Relaxed structures from a DFT study of one In atom on free-standing pristine monolayer 1T-SnS2

They can include metastable forms and reference structures, such as a clean host or a free molecule. Learned potentials proposed many of the starting structures, and made any amorphous part.

A slab (InS32Sn16, net moment 1 μB), relaxed in r2SCAN+rVV10:
49
Lattice="14.6204 0 0 -7.3102 12.6617 0 0 0 17" pbc="T T F"
S 0.916 2.672 5.987
S 4.601 2.659 6.019
S 8.188 2.658 6.018
S 11.874 2.673 5.988
S 2.75 5.815 6.03
S 6.394 5.789 6.024
S 10.039 5.815 6.029
S 4.548 8.964 6.026
S 8.241 8.964 6.027
S -4.58 12.112 6.048
S 2.747 12.111 6.047
S 6.395 12.104 5.998
S -0.917 5.771 6.061
S -2.759 8.978 6.058
S 0.928 8.979 6.058
S -0.915 12.134 6.051
Sn -0.915 1.59 7.338
Sn 2.774 1.606 7.47
Sn 6.395 1.585 7.504
Sn 10.015 1.606 7.468
Sn 0.945 4.766 7.487
Sn 4.579 4.758 7.496
Sn 8.211 4.758 7.496
Sn 11.845 4.766 7.487
Sn -4.57 7.915 7.514
Sn -0.915 7.917 7.531
Sn 2.739 7.915 7.514
Sn 6.395 7.904 7.5
Sn 4.565 11.044 7.477
Sn 8.225 11.044 7.477
Sn -2.738 11.079 7.522
Sn 0.907 11.079 7.522
S 0.861 0.546 8.929
S 11.929 0.546 8.928
S -0.915 3.642 8.941
S 4.581 0.531 8.973
S 8.21 0.53 8.973
S 2.743 3.72 8.962
S 6.395 3.697 8.966
S 10.052 3.718 8.961
S -2.766 6.836 8.986
S 0.936 6.838 8.986
S 4.553 6.851 8.973
S 8.237 6.852 8.973
S -4.584 10.032 8.978
S -0.914 10.048 8.998
S 2.753 10.032 8.977
S 6.397 10.061 8.963
In 13.702 1.501 11.013

A slab (InS32Sn16, net moment 1 μB), relaxed in r2SCAN+rVV10:
49
Lattice="14.6204 0 0 -7.3102 12.6617 0 0 0 17" pbc="T T F"
S 0.937 2.67 6.025
S 4.631 2.676 6.002
S 8.233 2.675 6.003
S 11.925 2.67 6.026
S -0.879 5.804 6.043
S 2.774 5.828 6.031
S 6.432 5.796 6.002
S 10.089 5.827 6.032
S -2.725 9.002 6.043
S 0.968 9.002 6.043
S 4.59 8.997 6.026
S 8.273 8.996 6.026
S -4.531 12.142 6.025
S 2.774 12.142 6.026
S -0.878 12.153 6.032
S 6.431 12.157 6.027
Sn -0.878 1.626 7.454
Sn 2.818 1.629 7.463
Sn 6.432 1.604 7.485
Sn 10.045 1.629 7.464
Sn -2.709 4.778 7.505
Sn 0.952 4.778 7.504
Sn 4.603 4.771 7.484
Sn 8.26 4.771 7.485
Sn -4.529 7.93 7.505
Sn -0.879 7.936 7.512
Sn 2.772 7.93 7.505
Sn 6.432 7.888 7.464
Sn -6.343 11.091 7.454
Sn -2.699 11.1 7.505
Sn 0.941 11.1 7.505
Sn 4.586 11.091 7.456
S 6.431 3.716 8.945
S 0.915 0.531 8.965
S 4.622 0.548 8.959
S 8.241 0.548 8.96
S 11.95 0.53 8.966
S -0.878 3.697 8.961
S 2.784 3.732 8.959
S 10.079 3.733 8.96
S -2.725 6.87 8.98
S 0.968 6.87 8.979
S 4.593 6.866 8.96
S 8.27 6.866 8.96
S -4.55 10.056 8.961
S -0.879 10.068 8.979
S 2.792 10.055 8.962
S 6.432 10.088 8.966
In 6.437 12.161 10.998

A slab (InS32Sn16, net moment 1 μB), relaxed in r2SCAN+rVV10:
49
Lattice="14.6204 0 0 -7.3102 12.6617 0 0 0 17" pbc="T T F"
Sn -6.33 11.049 6.209
S 8.206 2.647 7.696
S 11.921 2.643 7.724
S 0.892 2.658 7.743
S 4.559 2.652 7.738
S -0.914 5.793 7.718
S 2.736 5.807 7.731
S 6.378 5.806 7.739
S 10.055 5.828 7.727
S -2.766 8.981 7.729
S 0.923 8.973 7.72
S 4.537 8.975 7.746
S -0.932 12.12 7.729
S 2.756 12.094 7.725
S 8.219 8.994 7.783
S -4.588 12.127 7.78
S 6.437 12.11 7.784
Sn -0.893 1.641 9.248
Sn 6.397 1.587 9.172
Sn 10.053 1.582 9.165
Sn 4.568 4.749 9.195
Sn 8.22 4.747 9.171
Sn 11.877 4.748 9.178
Sn 0.909 4.772 9.202
Sn -4.514 7.902 9.24
Sn -0.9 7.905 9.192
Sn 2.718 7.905 9.204
Sn -2.703 11.037 9.242
Sn 0.913 11.08 9.18
Sn 2.718 1.649 9.266
Sn 6.326 7.901 9.27
Sn 4.528 11.031 9.252
In 8.206 11.086 9.629
S 4.57 0.502 10.64
S 8.209 0.521 10.638
S 11.916 0.51 10.64
S 6.399 3.691 10.648
S 10.051 3.709 10.637
S 8.25 6.872 10.641
S -0.927 3.737 10.678
S 2.746 3.752 10.691
S -2.728 6.828 10.671
S 4.518 6.823 10.693
S 0.92 6.855 10.677
S -0.88 10.026 10.673
S 2.695 10.013 10.681
S 0.892 0.66 10.784
S -4.455 9.957 10.751
S 6.271 9.976 10.791
